Relaxed structures from a DFT study of atomic Ti adsorbed on Al-terminated Al3Ti(110)

They can include metastable forms and reference structures, such as a clean host or a free molecule. Learned potentials proposed many of the starting structures, and made any amorphous part.

A slab (Al66Ti19, net moment 1.4 μB), relaxed in rev-vdW-DF2 with the first 48 atoms held:
85
Lattice="10.842 0 0 -2.7105 12.9145 0 0 0 22.5" pbc="T T F"
Al 1.355 2.152 6
Al 4.066 2.152 6
Al 6.776 2.152 6
Al 9.487 2.152 6
Al -1.355 6.457 6
Al 1.355 6.457 6
Al 4.066 6.457 6
Al 6.776 6.457 6
Al -1.355 10.762 6
Al 1.355 10.762 6
Al 4.066 10.762 6
Al 6.776 10.762 6
Al 0 0 7.355
Ti 2.711 0 7.355
Al 5.421 0 7.355
Ti 8.132 0 7.355
Ti 0 4.305 7.355
Al 2.71 4.305 7.355
Ti 5.421 4.305 7.355
Al 8.132 4.305 7.355
Al 0 8.61 7.355
Ti 2.711 8.61 7.355
Al 5.421 8.61 7.355
Ti 8.131 8.61 7.355
Al 1.355 2.152 8.71
Al 4.066 2.152 8.71
Al 6.776 2.152 8.71
Al 9.487 2.152 8.71
Al -1.355 6.457 8.71
Al 1.355 6.457 8.71
Al 4.066 6.457 8.71
Al 6.776 6.457 8.71
Al -1.355 10.762 8.71
Al 1.355 10.762 8.71
Al 4.066 10.762 8.71
Al 6.776 10.762 8.71
Ti 0 0 10.066
Al 2.711 0 10.066
Ti 5.421 0 10.066
Al 8.132 0 10.066
Al 0 4.305 10.066
Ti 2.71 4.305 10.066
Al 5.421 4.305 10.066
Ti 8.132 4.305 10.066
Ti 0 8.61 10.066
Al 2.711 8.61 10.066
Ti 5.421 8.61 10.066
Al 8.131 8.61 10.066
Al 6.78 2.149 11.404
Al 9.482 2.149 11.404
Al 1.354 2.178 11.415
Al 4.066 2.177 11.415
Al -1.356 6.457 11.404
Al 1.355 6.457 11.402
Al 4.066 6.458 11.404
Al 6.776 6.457 11.408
Al -1.356 10.737 11.415
Al 1.356 10.737 11.415
Al 4.07 10.766 11.403
Al 6.772 10.765 11.404
Ti 2.71 0 12.666
Ti 8.132 0 12.791
Ti -0.003 4.308 12.78
Ti 5.422 4.307 12.779
Ti 2.712 8.607 12.78
Ti 8.128 8.607 12.78
Al 2.709 4.33 12.936
Al -0.001 8.585 12.936
Al 0.009 0 12.983
Al 5.412 0.001 12.981
Al 8.131 4.322 12.965
Al 5.419 8.593 12.965
Al 1.348 2.233 14.127
Al 4.071 2.231 14.128
Al 6.785 2.16 14.058
Al 9.476 2.16 14.058
Al 4.064 6.449 14.062
Al -1.356 6.465 14.062
Al 1.354 6.458 14.061
Al 6.775 6.457 14.064
Al -1.362 10.682 14.128
Al 1.361 10.683 14.127
Al 4.074 10.755 14.057
Al 6.766 10.754 14.059
Ti 2.708 0 15.061

A slab (Al66Ti19, net moment 1 μB), relaxed in rev-vdW-DF2 with the first 48 atoms held:
85
Lattice="10.842 0 0 -2.7105 12.9145 0 0 0 22.5" pbc="T T F"
Al 1.355 2.152 6
Al 4.066 2.152 6
Al 6.776 2.152 6
Al 9.487 2.152 6
Al -1.355 6.457 6
Al 1.355 6.457 6
Al 4.066 6.457 6
Al 6.776 6.457 6
Al -1.355 10.762 6
Al 1.355 10.762 6
Al 4.066 10.762 6
Al 6.776 10.762 6
Al 0 0 7.355
Ti 2.711 0 7.355
Al 5.421 0 7.355
Ti 8.132 0 7.355
Ti 0 4.305 7.355
Al 2.71 4.305 7.355
Ti 5.421 4.305 7.355
Al 8.132 4.305 7.355
Al 0 8.61 7.355
Ti 2.711 8.61 7.355
Al 5.421 8.61 7.355
Ti 8.131 8.61 7.355
Al 1.355 2.152 8.71
Al 4.066 2.152 8.71
Al 6.776 2.152 8.71
Al 9.487 2.152 8.71
Al -1.355 6.457 8.71
Al 1.355 6.457 8.71
Al 4.066 6.457 8.71
Al 6.776 6.457 8.71
Al -1.355 10.762 8.71
Al 1.355 10.762 8.71
Al 4.066 10.762 8.71
Al 6.776 10.762 8.71
Ti 0 0 10.066
Al 2.711 0 10.066
Ti 5.421 0 10.066
Al 8.132 0 10.066
Al 0 4.305 10.066
Ti 2.71 4.305 10.066
Al 5.421 4.305 10.066
Ti 8.132 4.305 10.066
Ti 0 8.61 10.066
Al 2.711 8.61 10.066
Ti 5.421 8.61 10.066
Al 8.131 8.61 10.066
Al 1.349 2.128 11.425
Al 4.074 2.129 11.423
Al 6.779 2.154 11.404
Al 9.485 2.153 11.405
Al -1.356 6.456 11.403
Al 1.348 6.48 11.423
Al 4.074 6.482 11.425
Al 6.78 6.457 11.405
Al -1.354 10.759 11.406
Al 1.356 10.762 11.4
Al 4.066 10.765 11.406
Al 6.777 10.762 11.412
Al 2.712 4.304 12.674
Ti 8.133 -0.001 12.784
Ti 0.025 4.307 12.832
Ti 5.4 4.303 12.833
Ti 2.711 8.63 12.765
Ti 8.133 8.611 12.784
Ti 0.002 12.894 12.765
Al 0.008 0.001 12.967
Al 5.417 0.002 12.967
Al 8.133 4.305 12.964
Al 0.007 8.608 12.966
Al 5.415 8.609 12.967
Al 6.784 2.137 14.049
Al 9.486 2.138 14.05
Al -1.359 6.472 14.049
Al 6.78 6.472 14.05
Al 1.379 2.164 14.116
Al 4.043 2.164 14.113
Al 1.381 6.446 14.113
Al 4.045 6.446 14.116
Al -1.36 10.763 14.06
Al 1.357 10.762 14.055
Al 4.074 10.762 14.06
Al 6.778 10.762 14.066
Ti 2.712 4.305 15.22
